Relaxed structures from a DFT study of gaseous AlH3(NEtMe2); name: (ethyldimethylamine)trihydridoaluminium (DMEAA)

They can include metastable forms and fragments. An ion may have rearranged or come apart. Learned potentials proposed many of the starting structures.

The neutral form of AlH3(NEtMe2) (1 Al, 4 C, 14 H and 1 N atoms, singlet), relaxed in ωB97X-D3(BJ):
20
pbc="F F F"
Al -1.973 -0.111 0.215
H -2.666 -0.7 -1.108
H -2.211 1.446 0.534
H -1.922 -1.113 1.466
C 0.903 0.324 1.902
C 0.826 0.799 0.46
N -0.026 -0.039 -0.429
C 0.485 -1.419 -0.538
C -0.052 0.585 -1.768
H 1.487 1.054 2.483
H 1.404 -0.651 1.998
H -0.096 0.245 2.354
H 0.396 1.811 0.428
H 1.838 0.851 0.014
H 0.446 -1.91 0.441
H -0.16 -1.979 -1.229
H 1.521 -1.424 -0.918
H -0.669 -0.025 -2.441
H 0.97 0.672 -2.174
H -0.501 1.585 -1.691

The cation of AlH3(NEtMe2) (1 Al, 4 C, 14 H and 1 N atoms, charge +1, doublet), relaxed in ωB97X-D3(BJ):
20
pbc="F F F"
Al -1.759 0.155 0.212
H -2.635 -1.152 -0.384
H -2.246 1.625 0.368
H -2.205 -1.212 1.063
C 0.699 0.5 1.902
C 0.92 0.801 0.427
N 0.045 -0.037 -0.465
C 0.482 -1.462 -0.474
C 0.08 0.502 -1.856
H 1.31 1.184 2.509
H 0.975 -0.526 2.18
H -0.348 0.68 2.219
H 0.674 1.852 0.214
H 1.968 0.635 0.132
H 0.434 -1.882 0.538
H -0.181 -2.041 -1.131
H 1.514 -1.529 -0.849
H -0.555 -0.116 -2.506
H 1.112 0.483 -2.238
H -0.286 1.539 -1.861
